Relaxed structures from a DFT study of Si at the Σ5 (001) twist grain boundary in fcc Ir

They can include metastable forms and reference structures, such as a clean host or a free molecule. Learned potentials proposed many of the starting structures, and made any amorphous part.

A periodic cell (139 Ir and 1 Si atoms), relaxed in r2SCAN with the first 20 atoms held:
140
Lattice="6.0794 6.0794 0 -6.0794 6.0794 0 -1.2228 -2.4329 27.4378" pbc="T T T"
Ir -0.001 0.001 0.864
Ir -0.001 6.08 0.864
Ir -1.23 2.445 1.172
Ir 1.23 3.635 1.172
Ir -2.444 4.85 1.172
Ir 3.635 4.849 1.172
Ir -3.634 7.31 1.171
Ir 2.445 7.31 1.171
Ir -1.23 8.524 1.172
Ir 1.23 9.714 1.172
Ir -1.815 -0.624 26.271
Ir -0.621 1.839 26.271
Ir -3.026 3.052 26.274
Ir 3.053 3.052 26.274
Ir -5.492 4.243 26.271
Ir 0.587 4.243 26.271
Ir -1.815 5.455 26.271
Ir -0.621 7.919 26.271
Ir -4.259 6.686 26.572
Ir 1.82 6.686 26.572
Ir 0.606 1.81 3.002
Ir -3.039 3.04 3.042
Ir 3.04 3.04 3.04
Ir -0.605 4.263 3.006
Ir -4.262 5.472 3.006
Ir 1.812 5.474 3.003
Ir -1.809 6.686 3.003
Ir 4.264 6.687 3.006
Ir 0.607 7.896 3.006
Ir -0.604 10.349 3.003
Ir 0.001 0.001 4.943
Ir -1.205 2.427 4.947
Ir 1.207 3.643 4.946
Ir -2.427 4.875 4.946
Ir 3.644 4.875 4.946
Ir 0.001 6.08 4.942
Ir -3.642 7.286 4.946
Ir 2.428 7.285 4.947
Ir -1.205 8.517 4.946
Ir 1.206 9.733 4.947
Ir 0.627 1.822 6.869
Ir -3.038 3.04 6.867
Ir 3.041 3.04 6.868
Ir -0.626 4.263 6.86
Ir -4.262 5.453 6.86
Ir 1.823 5.455 6.87
Ir -1.819 6.705 6.869
Ir 4.264 6.706 6.859
Ir 0.628 7.897 6.859
Ir -0.625 10.338 6.87
Ir 0.002 0.001 8.781
Ir -1.202 2.427 8.781
Ir 1.224 3.639 8.812
Ir -2.426 4.875 8.78
Ir 3.638 4.857 8.813
Ir 0.001 6.08 8.781
Ir -3.637 7.303 8.812
Ir 2.429 7.284 8.781
Ir -1.221 8.521 8.813
Ir 1.206 9.732 8.78
Si 3.042 3.04 10.588
Ir -1.821 0.602 10.725
Ir 0.609 1.814 10.729
Ir -3.037 3.04 10.678
Ir -0.599 4.259 10.725
Ir -4.255 5.478 10.725
Ir 1.815 5.472 10.727
Ir -1.812 6.689 10.728
Ir 0.604 7.902 10.726
Ir -0.605 10.347 10.729
Ir 1.26 3.635 12.527
Ir 3.634 4.817 12.524
Ir -3.628 7.34 12.528
Ir -1.253 8.525 12.528
Ir -1.231 2.437 12.555
Ir -4.842 3.644 12.555
Ir -2.438 4.844 12.556
Ir 2.443 7.315 12.557
Ir 0.004 -0.001 12.843
Ir 0.004 6.078 12.844
Ir -3.046 3.04 14.602
Ir 3.034 3.041 14.57
Ir -0.605 1.807 14.887
Ir -5.49 4.272 14.885
Ir 0.59 4.271 14.872
Ir -1.811 5.485 14.883
Ir 4.266 5.486 14.866
Ir -4.279 6.676 14.865
Ir 1.798 6.676 14.882
Ir -0.605 7.887 14.874
Ir -0.005 0.002 16.748
Ir -2.44 1.223 16.713
Ir 1.226 2.431 16.708
Ir -1.233 3.647 16.709
Ir -3.655 4.855 16.713
Ir 2.425 4.853 16.711
Ir -0.005 6.081 16.749
Ir -2.44 7.305 16.711
Ir 1.222 8.511 16.712
Ir -1.236 9.728 16.705
Ir -1.841 -0.605 18.649
Ir -3.047 3.04 18.645
Ir 3.033 3.039 18.644
Ir 0.601 4.245 18.648
Ir -0.612 7.914 18.648
Ir -0.61 1.833 18.65
Ir -5.48 4.246 18.65
Ir -1.841 5.475 18.651
Ir -4.251 6.684 18.655
Ir 1.828 6.684 18.658
Ir -0.004 -0.007 20.582
Ir -2.43 1.225 20.574
Ir -4.875 2.422 20.574
Ir 1.204 2.423 20.576
Ir -1.223 3.656 20.567
Ir -3.654 4.863 20.574
Ir 2.427 4.863 20.575
Ir -0.004 6.072 20.582
Ir -2.432 7.305 20.575
Ir -1.223 9.735 20.568
Ir -1.827 -0.598 22.499
Ir -0.616 1.814 22.499
Ir -3.055 3.043 22.493
Ir 3.024 3.043 22.493
Ir -5.465 4.252 22.499
Ir 0.615 4.252 22.499
Ir -1.827 5.481 22.498
Ir -4.259 6.688 22.504
Ir 1.82 6.688 22.503
Ir -0.616 7.894 22.499
Ir 0.007 0.001 24.443
Ir -2.449 1.215 24.44
Ir -4.865 2.423 24.438
Ir 1.214 2.423 24.439
Ir -1.221 3.646 24.398
Ir -3.652 4.872 24.437
Ir 2.428 4.874 24.437
Ir 0.007 6.081 24.443
Ir -2.449 7.295 24.441
Ir -1.221 9.725 24.398

A periodic cell (139 Ir and 1 Si atoms), relaxed in r2SCAN with the first 20 atoms held:
140
Lattice="6.0794 6.0794 0 -6.0794 6.0794 0 -1.2228 -2.4329 27.4378" pbc="T T T"
Ir -0.001 0.001 0.864
Ir -0.001 6.08 0.864
Ir -1.23 2.445 1.172
Ir 1.23 3.635 1.172
Ir -2.444 4.85 1.172
Ir 3.635 4.849 1.172
Ir -3.634 7.31 1.171
Ir 2.445 7.31 1.171
Ir -1.23 8.524 1.172
Ir 1.23 9.714 1.172
Ir -1.815 -0.624 26.271
Ir -0.621 1.839 26.271
Ir -3.026 3.052 26.274
Ir 3.053 3.052 26.274
Ir -5.492 4.243 26.271
Ir 0.587 4.243 26.271
Ir -1.815 5.455 26.271
Ir -0.621 7.919 26.271
Ir -4.259 6.686 26.572
Ir 1.82 6.686 26.572
Ir 0.607 1.811 2.999
Ir -3.038 3.04 3.038
Ir 3.04 3.04 3.039
Ir -0.603 4.269 3.001
Ir -4.267 5.473 3.001
Ir 1.814 5.474 3.001
Ir -1.811 6.686 3
Ir 4.27 6.685 3.001
Ir 0.606 7.889 3
Ir -0.604 10.347 3
Ir 0.002 0.001 4.937
Ir -1.203 2.435 4.937
Ir 1.206 3.645 4.939
Ir -2.433 4.874 4.937
Ir 3.646 4.875 4.938
Ir 0.002 6.08 4.936
Ir -3.642 7.284 4.938
Ir 2.436 7.285 4.937
Ir -1.203 8.514 4.939
Ir 1.207 9.725 4.937
Ir 0.624 1.82 6.858
Ir -3.038 3.04 6.857
Ir 3.042 3.04 6.858
Ir -0.621 4.257 6.859
Ir -4.255 5.456 6.859
Ir 1.823 5.458 6.859
Ir -1.818 6.701 6.858
Ir 4.259 6.702 6.858
Ir 0.625 7.902 6.859
Ir -0.62 10.338 6.859
Ir 0.002 0 8.777
Ir -1.205 2.429 8.787
Ir 1.204 3.644 8.778
Ir -2.426 4.871 8.786
Ir 3.647 4.878 8.778
Ir 0.002 6.079 8.778
Ir -3.643 7.28 8.778
Ir 2.431 7.286 8.786
Ir -1.199 8.514 8.778
Ir 1.21 9.729 8.787
Ir -1.811 0.611 10.713
Ir 0.606 1.809 10.717
Ir -3.037 3.038 10.688
Ir 3.042 3.039 10.666
Ir -0.609 4.267 10.716
Ir -4.264 5.468 10.713
Ir 1.812 5.475 10.716
Ir -1.807 6.682 10.716
Ir 0.616 7.892 10.715
Ir -0.601 10.351 10.716
Ir 1.244 3.637 12.543
Ir 3.639 4.836 12.542
Ir -3.632 7.321 12.543
Ir -1.235 8.522 12.538
Ir -1.225 2.439 12.554
Ir -4.847 3.641 12.555
Ir -2.438 4.85 12.556
Ir 2.446 7.306 12.557
Ir 0.005 -0.002 12.865
Ir 0.005 6.079 12.866
Si 3.045 3.042 14.362
Ir -3.047 3.04 14.598
Ir -0.59 1.81 14.896
Ir 0.619 4.245 14.892
Ir -5.503 4.27 14.894
Ir -1.813 5.495 14.894
Ir 4.24 5.455 14.892
Ir -4.25 6.707 14.891
Ir 1.8 6.666 14.892
Ir -0.638 7.915 14.895
Ir -2.433 1.22 16.721
Ir 1.227 2.429 16.736
Ir -1.229 3.653 16.718
Ir -3.661 4.858 16.721
Ir 2.421 4.851 16.738
Ir -2.436 7.305 16.741
Ir 1.219 8.505 16.721
Ir -1.237 9.73 16.734
Ir -0.005 0.002 16.756
Ir -0.005 6.082 16.758
Ir -1.839 -0.602 18.663
Ir -0.615 1.83 18.66
Ir -3.047 3.039 18.657
Ir 3.033 3.04 18.658
Ir -5.475 4.249 18.66
Ir 0.598 4.247 18.664
Ir -1.837 5.471 18.659
Ir -4.252 6.682 18.67
Ir 1.826 6.689 18.666
Ir -0.608 7.911 18.664
Ir -0.004 -0.008 20.593
Ir -2.426 1.229 20.581
Ir -4.87 2.417 20.581
Ir 1.202 2.424 20.581
Ir -1.227 3.661 20.574
Ir -3.658 4.859 20.581
Ir 2.427 4.866 20.582
Ir -0.004 6.071 20.593
Ir -2.431 7.303 20.582
Ir -1.22 9.733 20.574
Ir -1.826 -0.598 22.505
Ir -0.615 1.815 22.505
Ir -3.055 3.043 22.501
Ir 3.024 3.043 22.497
Ir -5.464 4.251 22.505
Ir 0.615 4.252 22.504
Ir -1.827 5.482 22.505
Ir -4.26 6.688 22.509
Ir 1.821 6.688 22.51
Ir -0.614 7.893 22.504
Ir 0.009 0.001 24.448
Ir -2.449 1.215 24.444
Ir -4.864 2.423 24.442
Ir 1.214 2.424 24.44
Ir -1.221 3.646 24.401
Ir -3.651 4.873 24.44
Ir 2.429 4.873 24.439
Ir 0.008 6.08 24.45
Ir -2.451 7.295 24.443
Ir -1.221 9.724 24.4

A periodic cell (140 Ir and 1 Si atoms), relaxed in r2SCAN with the first 20 atoms held:
141
Lattice="6.0794 6.0794 0 -6.0794 6.0794 0 -1.2228 -2.4329 27.4378" pbc="T T T"
Ir -0.001 0.001 0.864
Ir -0.001 6.08 0.864
Ir -1.23 2.445 1.172
Ir 1.23 3.635 1.172
Ir -2.444 4.85 1.172
Ir 3.635 4.849 1.172
Ir -3.634 7.31 1.171
Ir 2.445 7.31 1.171
Ir -1.23 8.524 1.172
Ir 1.23 9.714 1.172
Ir -1.815 -0.624 26.271
Ir -0.621 1.839 26.271
Ir -3.026 3.052 26.274
Ir 3.053 3.052 26.274
Ir -5.492 4.243 26.271
Ir 0.587 4.243 26.271
Ir -1.815 5.455 26.271
Ir -0.621 7.919 26.271
Ir -4.259 6.686 26.572
Ir 1.82 6.686 26.572
Ir 0.612 1.822 2.993
Ir -3.033 3.051 3.03
Ir 3.045 3.051 3.03
Ir -0.598 4.283 2.991
Ir -4.26 5.486 2.992
Ir 1.818 5.485 2.994
Ir -1.803 6.698 2.99
Ir 4.278 6.696 2.992
Ir 0.612 7.901 2.992
Ir -0.597 10.361 2.99
Ir 0.012 0.025 4.925
Ir -1.191 2.461 4.921
Ir 1.218 3.667 4.923
Ir -2.422 4.902 4.922
Ir 3.66 4.897 4.922
Ir 0.014 6.103 4.925
Ir -3.633 7.307 4.924
Ir 2.45 7.307 4.919
Ir -1.192 8.536 4.922
Ir 1.217 9.75 4.92
Ir 0.643 1.855 6.839
Ir -3.019 3.078 6.834
Ir 3.059 3.073 6.84
Ir -0.605 4.294 6.836
Ir -4.244 5.491 6.837
Ir 1.84 5.49 6.837
Ir -1.803 6.736 6.838
Ir 4.281 6.739 6.834
Ir 0.644 7.937 6.831
Ir -0.605 10.373 6.838
Ir 3.675 4.923 8.748
Ir 0.031 6.13 8.74
Ir 2.465 7.351 8.731
Ir 0.023 0.044 8.759
Ir -1.184 2.481 8.757
Ir -4.85 3.689 8.756
Ir 1.23 3.687 8.756
Ir -2.414 4.919 8.759
Ir -3.622 7.325 8.763
Ir -1.177 8.557 8.757
Ir 3.09 3.104 10.637
Ir 1.867 5.572 10.624
Ir -1.792 0.66 10.69
Ir 0.625 1.866 10.662
Ir -3.018 3.088 10.661
Ir -0.587 4.333 10.671
Ir -4.247 5.515 10.684
Ir -1.755 6.728 10.664
Ir 0.636 7.944 10.695
Ir -0.577 10.403 10.699
Ir 1.26 3.797 12.423
Ir -1.216 2.512 12.515
Ir -4.832 3.678 12.526
Ir -2.435 4.907 12.539
Ir 3.664 4.914 12.522
Ir -3.55 7.333 12.475
Ir 2.464 7.346 12.54
Ir -1.185 8.571 12.536
Ir 0.013 0.011 12.862
Ir 0.02 6.134 12.862
Si 1.022 2.205 14.017
Ir -3.131 3.074 14.526
Ir 3.184 3.032 14.583
Ir -4.186 6.369 14.834
Ir -0.94 1.724 14.919
Ir -5.552 4.188 14.918
Ir 0.564 4.347 14.878
Ir -1.786 5.418 14.937
Ir 4.216 5.433 14.933
Ir 1.811 6.679 14.902
Ir -0.603 7.824 14.914
Ir 1.186 2.375 16.749
Ir -2.456 7.243 16.744
Ir -1.275 9.666 16.741
Ir -0.029 -0.059 16.78
Ir -1.258 3.595 16.783
Ir -3.668 4.781 16.792
Ir 2.396 4.823 16.762
Ir -0.01 6.041 16.81
Ir 1.2 8.465 16.76
Ir -2.501 1.148 16.859
Ir -0.621 1.782 18.682
Ir -3.065 2.982 18.706
Ir 2.999 2.99 18.659
Ir -5.495 4.204 18.683
Ir 0.579 4.194 18.68
Ir -1.865 5.434 18.684
Ir 4.223 5.42 18.689
Ir -4.277 6.648 18.675
Ir 1.78 6.636 18.728
Ir -0.639 7.878 18.69
Ir -0.018 -0.044 20.613
Ir -2.441 1.188 20.61
Ir -4.898 2.392 20.607
Ir 1.189 2.386 20.607
Ir -1.241 3.622 20.604
Ir -3.669 4.837 20.604
Ir 2.41 4.823 20.608
Ir -0.026 6.03 20.61
Ir -2.449 7.275 20.602
Ir -1.247 9.7 20.591
Ir -1.836 -0.621 22.519
Ir -0.624 1.791 22.522
Ir -3.068 3.019 22.514
Ir 3.014 3.02 22.515
Ir -5.476 4.228 22.52
Ir 0.602 4.228 22.521
Ir -1.842 5.46 22.518
Ir -4.27 6.667 22.526
Ir 1.808 6.663 22.524
Ir -0.629 7.868 22.524
Ir -4.87 2.409 24.449
Ir -1.226 3.636 24.41
Ir -3.659 4.861 24.449
Ir 2.424 4.862 24.448
Ir -1.226 9.715 24.41
Ir 0.001 -0.009 24.456
Ir -2.457 1.204 24.452
Ir 1.21 2.411 24.45
Ir 0.002 6.068 24.455
Ir -2.457 7.282 24.454

A periodic cell (139 Ir and 1 Si atoms), relaxed in r2SCAN with the first 20 atoms held:
140
Lattice="6.0794 6.0794 0 -6.0794 6.0794 0 -1.2228 -2.4329 27.4378" pbc="T T T"
Ir -0.001 0.001 0.864
Ir -0.001 6.08 0.864
Ir -1.23 2.445 1.172
Ir 1.23 3.635 1.172
Ir -2.444 4.85 1.172
Ir 3.635 4.849 1.172
Ir -3.634 7.31 1.171
Ir 2.445 7.31 1.171
Ir -1.23 8.524 1.172
Ir 1.23 9.714 1.172
Ir -1.815 -0.624 26.271
Ir -0.621 1.839 26.271
Ir -3.026 3.052 26.274
Ir 3.053 3.052 26.274
Ir -5.492 4.243 26.271
Ir 0.587 4.243 26.271
Ir -1.815 5.455 26.271
Ir -0.621 7.919 26.271
Ir -4.259 6.686 26.572
Ir 1.82 6.686 26.572
Ir 0.602 1.809 3.003
Ir -3.044 3.039 3.043
Ir 3.035 3.04 3.043
Ir -0.61 4.266 3.005
Ir -4.271 5.472 3.005
Ir 1.806 5.472 3.005
Ir -1.815 6.685 3.004
Ir 4.262 6.685 3.004
Ir 0.602 7.89 3.005
Ir -0.609 10.347 3.004
Ir -0.008 -0.002 4.946
Ir -1.214 2.432 4.945
Ir 1.195 3.643 4.944
Ir -2.444 4.871 4.947
Ir 3.636 4.874 4.945
Ir -0.01 6.077 4.947
Ir -3.653 7.281 4.944
Ir 2.424 7.282 4.946
Ir -1.214 8.513 4.943
Ir 1.194 9.723 4.947
Ir 0.612 1.819 6.868
Ir -3.055 3.03 6.875
Ir 3.025 3.036 6.868
Ir -0.635 4.254 6.87
Ir -4.269 5.453 6.87
Ir 1.807 5.454 6.87
Ir -1.835 6.699 6.867
Ir 4.244 6.699 6.868
Ir 0.602 7.9 6.873
Ir -0.638 10.34 6.872
Ir -0.016 0.002 8.795
Ir -1.217 2.43 8.793
Ir 1.189 3.643 8.801
Ir -2.45 4.871 8.792
Ir 3.624 4.867 8.794
Ir -0.019 6.07 8.795
Ir -3.662 7.283 8.797
Ir 2.412 7.273 8.794
Ir -1.231 8.512 8.799
Ir 1.18 9.723 8.791
Ir -1.842 0.594 10.719
Ir 0.588 1.808 10.742
Ir -3.065 3.033 10.676
Ir 3.002 3.041 10.712
Ir -0.618 4.258 10.742
Ir -4.285 5.472 10.727
Ir -1.832 6.683 10.729
Ir 0.581 7.885 10.726
Ir -0.63 10.349 10.734
Ir 1.773 5.452 10.762
Ir -1.28 2.434 12.533
Ir 2.424 7.313 12.539
Ir -4.864 3.629 12.555
Ir -2.462 4.837 12.553
Ir 3.603 4.848 12.569
Ir -3.643 7.306 12.561
Ir -1.256 8.526 12.551
Ir 1.156 3.613 12.749
Ir -0.01 -0.01 12.837
Ir -0.014 6.081 12.871
Ir -3.01 3.064 14.605
Ir 3.071 3.052 14.635
Ir -0.539 1.816 14.837
Ir -5.468 4.279 14.898
Si 0.605 4.366 14.936
Ir -1.785 5.497 14.871
Ir 4.294 5.487 14.885
Ir -4.257 6.676 14.89
Ir 1.813 6.678 14.871
Ir -0.57 7.887 14.879
Ir -2.407 1.234 16.693
Ir 1.247 2.446 16.701
Ir -1.188 3.656 16.678
Ir 2.434 4.837 16.68
Ir -3.622 4.857 16.714
Ir -2.414 7.306 16.716
Ir 1.255 8.511 16.712
Ir -1.219 9.726 16.712
Ir 0.01 0.014 16.759
Ir 0.025 6.079 16.759
Ir -0.591 1.842 18.644
Ir -3.029 3.037 18.644
Ir 3.051 3.044 18.644
Ir 0.624 4.245 18.645
Ir -1.815 5.472 18.646
Ir 1.854 6.684 18.649
Ir -1.809 -0.594 18.659
Ir -5.459 4.245 18.653
Ir -4.227 6.682 18.657
Ir -0.597 7.923 18.652
Ir 0.003 -0.006 20.575
Ir -2.416 1.227 20.576
Ir -4.849 2.429 20.568
Ir 1.217 2.425 20.571
Ir -1.206 3.657 20.564
Ir -3.637 4.876 20.571
Ir 2.443 4.866 20.57
Ir 0.015 6.074 20.576
Ir -2.414 7.304 20.575
Ir -1.206 9.728 20.564
Ir -1.817 -0.598 22.499
Ir -0.606 1.816 22.5
Ir -3.044 3.047 22.491
Ir 3.035 3.042 22.489
Ir -5.454 4.253 22.497
Ir 0.626 4.254 22.497
Ir -1.817 5.484 22.497
Ir -4.252 6.688 22.5
Ir 1.832 6.69 22.503
Ir -0.601 7.895 22.497
Ir 0.012 0.002 24.442
Ir -2.444 1.217 24.443
Ir -4.859 2.425 24.437
Ir 1.218 2.423 24.435
Ir -1.217 3.648 24.396
Ir -3.647 4.875 24.437
Ir 2.434 4.871 24.436
Ir 0.014 6.082 24.44
Ir -2.443 7.297 24.443
Ir -1.216 9.726 24.396

A periodic cell (139 Ir and 1 Si atoms), relaxed in r2SCAN with the first 20 atoms held:
140
Lattice="6.0794 6.0794 0 -6.0794 6.0794 0 -1.2228 -2.4329 27.4378" pbc="T T T"
Ir -0.001 0.001 0.864
Ir -0.001 6.08 0.864
Ir -1.23 2.445 1.172
Ir 1.23 3.635 1.172
Ir -2.444 4.85 1.172
Ir 3.635 4.849 1.172
Ir -3.634 7.31 1.171
Ir 2.445 7.31 1.171
Ir -1.23 8.524 1.172
Ir 1.23 9.714 1.172
Ir -1.815 -0.624 26.271
Ir -0.621 1.839 26.271
Ir -3.026 3.052 26.274
Ir 3.053 3.052 26.274
Ir -5.492 4.243 26.271
Ir 0.587 4.243 26.271
Ir -1.815 5.455 26.271
Ir -0.621 7.919 26.271
Ir -4.259 6.686 26.572
Ir 1.82 6.686 26.572
Ir 0.609 1.816 3.006
Ir -3.039 3.044 3.043
Ir 3.042 3.046 3.045
Ir -0.605 4.272 3.006
Ir -4.263 5.478 3.006
Ir 1.812 5.478 3.006
Ir -1.808 6.691 3.001
Ir 4.269 6.691 3.001
Ir 0.607 7.897 3.006
Ir -0.602 10.354 3.003
Ir 0.005 0.012 4.945
Ir -1.201 2.445 4.943
Ir 1.208 3.656 4.946
Ir -2.432 4.882 4.947
Ir 3.65 4.887 4.945
Ir 0.002 6.091 4.948
Ir -3.64 7.294 4.945
Ir 2.436 7.294 4.943
Ir -1.201 8.529 4.947
Ir 1.207 9.736 4.946
Ir 0.627 1.838 6.871
Ir -3.036 3.047 6.875
Ir 3.044 3.059 6.874
Ir -0.618 4.272 6.872
Ir -4.244 5.473 6.872
Ir 1.825 5.474 6.872
Ir -1.82 6.718 6.866
Ir 4.263 6.718 6.865
Ir 0.619 7.917 6.87
Ir -0.615 10.364 6.875
Ir 0 0.018 8.791
Ir -1.194 2.454 8.796
Ir 1.207 3.669 8.797
Ir -2.434 4.9 8.791
Ir 3.648 4.902 8.798
Ir 0.008 6.098 8.791
Ir -3.646 7.31 8.797
Ir 2.448 7.316 8.783
Ir -1.192 8.529 8.789
Ir 1.208 9.746 8.79
Ir -1.799 0.639 10.749
Ir -3.022 3.054 10.686
Ir 3.041 3.072 10.686
Ir -0.589 4.293 10.74
Ir -4.263 5.506 10.728
Ir -1.807 6.712 10.726
Ir 0.609 7.906 10.727
Ir -0.604 10.381 10.73
Ir 0.617 1.859 10.76
Ir 1.799 5.484 10.761
Si 1.33 3.647 12.506
Ir -4.835 3.66 12.543
Ir -2.443 4.87 12.546
Ir -1.215 2.514 12.609
Ir 3.637 4.861 12.568
Ir -3.618 7.338 12.569
Ir 2.453 7.339 12.556
Ir -1.226 8.557 12.565
Ir 0.028 0.032 12.838
Ir 0.017 6.115 12.807
Ir -3.053 3.023 14.609
Ir 3.033 3.023 14.574
Ir 0.566 4.191 14.688
Ir -0.615 1.752 14.909
Ir -5.499 4.25 14.885
Ir -1.819 5.471 14.881
Ir 4.27 5.457 14.903
Ir 1.802 6.64 14.867
Ir -4.289 6.653 14.883
Ir -0.604 7.856 14.891
Ir -2.453 1.19 16.722
Ir 1.213 2.417 16.698
Ir -1.238 3.624 16.695
Ir -3.657 4.834 16.715
Ir 2.403 4.811 16.68
Ir -0.003 6.039 16.732
Ir -2.443 7.28 16.712
Ir 1.223 8.482 16.706
Ir -1.239 9.697 16.712
Ir -0.009 -0.029 16.767
Ir -1.852 -0.63 18.646
Ir -0.615 1.817 18.647
Ir -3.044 3.019 18.639
Ir 3.023 3.017 18.639
Ir 0.598 4.225 18.639
Ir -1.842 5.454 18.644
Ir -0.613 7.883 18.643
Ir -5.48 4.216 18.65
Ir -4.255 6.665 18.656
Ir 1.822 6.66 18.654
Ir -0.013 -0.026 20.575
Ir -2.434 1.208 20.573
Ir -4.873 2.405 20.571
Ir 1.2 2.408 20.572
Ir -1.225 3.641 20.566
Ir 2.424 4.846 20.572
Ir -3.656 4.851 20.572
Ir -0.007 6.054 20.581
Ir -2.433 7.287 20.573
Ir -1.223 9.71 20.561
Ir -1.83 -0.611 22.497
Ir -0.618 1.803 22.498
Ir -3.057 3.032 22.491
Ir 3.023 3.03 22.49
Ir -5.467 4.239 22.495
Ir 0.613 4.24 22.498
Ir -1.829 5.471 22.498
Ir -4.263 6.676 22.501
Ir 1.819 6.676 22.503
Ir -0.616 7.881 22.5
Ir 0.006 -0.005 24.44
Ir -2.45 1.209 24.44
Ir -4.865 2.417 24.437
Ir 1.213 2.416 24.437
Ir -1.223 3.64 24.397
Ir -3.652 4.866 24.435
Ir 2.427 4.865 24.435
Ir 0.007 6.075 24.442
Ir -2.45 7.29 24.441
Ir -1.222 9.72 24.395

A slab (140 Ir and 1 Si atoms), relaxed in r2SCAN with the first 20 atoms held:
141
Lattice="6.0794 6.0794 0 -6.0794 6.0794 0 0 0 38.07" pbc="T T F"
Ir -0.622 1.843 17.868
Ir -3.026 3.053 17.868
Ir 3.053 3.053 17.868
Ir 0.588 4.247 17.868
Ir -1.816 5.457 17.868
Ir 4.263 5.458 17.868
Ir -0.622 7.922 17.868
Ir 0.588 10.327 17.868
Ir -4.258 6.689 18.172
Ir 1.821 6.69 18.172
Ir -1.219 3.65 19.899
Ir -1.219 9.73 19.899
Ir 0.013 1.208 20.204
Ir 2.418 2.418 20.204
Ir -4.856 4.882 20.204
Ir 1.223 4.883 20.204
Ir -2.451 6.092 20.204
Ir 3.628 6.093 20.204
Ir 0.013 7.287 20.204
Ir 2.418 8.497 20.204
Si -3.652 4.867 5.107
Ir -1.78 5.488 6.434
Ir -4.277 6.736 6.432
Ir 3.053 9.076 6.434
Ir 0.557 10.321 6.434
Ir -0.612 1.826 6.498
Ir 3.038 3.058 6.502
Ir 0.619 4.254 6.503
Ir 4.237 5.476 6.503
Ir 1.819 6.674 6.501
Ir -0.611 7.906 6.498
Ir 0 0.002 8.305
Ir 1.208 2.443 8.329
Ir -1.222 3.652 8.304
Ir -3.654 4.866 8.299
Ir 2.427 4.866 8.326
Ir 0.007 6.09 8.328
Ir -2.437 7.293 8.302
Ir 3.65 7.286 8.328
Ir 1.216 8.516 8.303
Ir -1.23 9.723 8.326
Ir -0.611 1.825 10.248
Ir -3.045 3.046 10.239
Ir -1.833 5.473 10.24
Ir -4.257 6.685 10.245
Ir -0.612 7.905 10.249
Ir 0.61 10.339 10.24
Ir 3.032 3.037 10.255
Ir 0.6 4.263 10.255
Ir 4.257 5.469 10.255
Ir 1.825 6.693 10.26
Ir 1.208 2.43 12.177
Ir -1.22 3.648 12.172
Ir -3.644 4.867 12.18
Ir 2.435 4.867 12.183
Ir -0.005 6.071 12.178
Ir -2.435 7.304 12.18
Ir 3.639 7.308 12.178
Ir 1.205 8.513 12.18
Ir -1.216 9.733 12.17
Ir -0.001 12.155 12.18
Ir -0.613 1.817 14.095
Ir 3.027 3.046 14.097
Ir 0.616 4.253 14.097
Ir -1.825 5.483 14.095
Ir 4.254 5.485 14.098
Ir -4.258 6.691 14.1
Ir 1.818 6.689 14.102
Ir -0.613 7.896 14.094
Ir 3.025 9.124 14.095
Ir 0.616 10.335 14.095
Ir 1.215 2.422 16.036
Ir -1.22 3.649 15.995
Ir -3.652 4.876 16.034
Ir 2.427 4.877 16.035
Ir -6.071 6.084 16.036
Ir 0.008 6.082 16.037
Ir -2.445 7.296 16.037
Ir 3.632 7.297 16.036
Ir 1.213 8.503 16.036
Ir -1.219 9.73 15.996
Ir -1.825 1.838 22.036
Ir 0.595 3.042 22.037
Ir -3.033 4.258 22.037
Ir 3.046 4.258 22.036
Ir -0.613 5.462 22.037
Ir -1.825 7.918 22.036
Ir 0.595 9.121 22.037
Ir -0.613 11.542 22.036
Ir -4.259 6.69 22.077
Ir 1.82 6.69 22.077
Ir -0.014 1.216 23.977
Ir 2.426 2.444 23.976
Ir -1.219 3.65 23.972
Ir 1.215 4.856 23.976
Ir -2.424 6.085 23.977
Ir 3.655 6.085 23.977
Ir -0.014 7.295 23.977
Ir 2.426 8.524 23.976
Ir -1.219 9.73 23.972
Ir 1.215 10.935 23.976
Ir 0.603 3.035 25.892
Ir -3.042 4.265 25.892
Ir 3.038 4.265 25.892
Ir -0.604 5.473 25.892
Ir -4.259 6.69 25.9
Ir 1.82 6.69 25.9
Ir -1.834 7.907 25.892
Ir 4.245 7.907 25.892
Ir 0.604 9.114 25.892
Ir -0.604 11.552 25.892
Ir -0.004 1.219 27.823
Ir 2.429 2.435 27.822
Ir -1.219 3.65 27.816
Ir 1.212 4.866 27.822
Ir -2.435 6.082 27.823
Ir 3.645 6.082 27.823
Ir -0.004 7.298 27.823
Ir 2.429 8.514 27.822
Ir -1.219 9.73 27.816
Ir 1.212 10.945 27.822
Ir -1.825 1.826 29.762
Ir 0.604 3.044 29.761
Ir -3.042 4.256 29.761
Ir 3.037 4.256 29.761
Ir -0.614 5.474 29.762
Ir 5.466 5.474 29.762
Ir -4.259 6.69 29.763
Ir 1.82 6.69 29.763
Ir -1.825 7.906 29.762
Ir 0.604 9.124 29.761
Ir -0.003 1.218 31.578
Ir 2.428 2.434 31.578
Ir -1.219 3.65 31.58
Ir -4.866 4.866 31.578
Ir 1.213 4.866 31.578
Ir -2.436 6.082 31.578
Ir 3.644 6.082 31.578
Ir -0.003 7.297 31.578
Ir 2.428 8.514 31.578
Ir -1.219 9.73 31.58
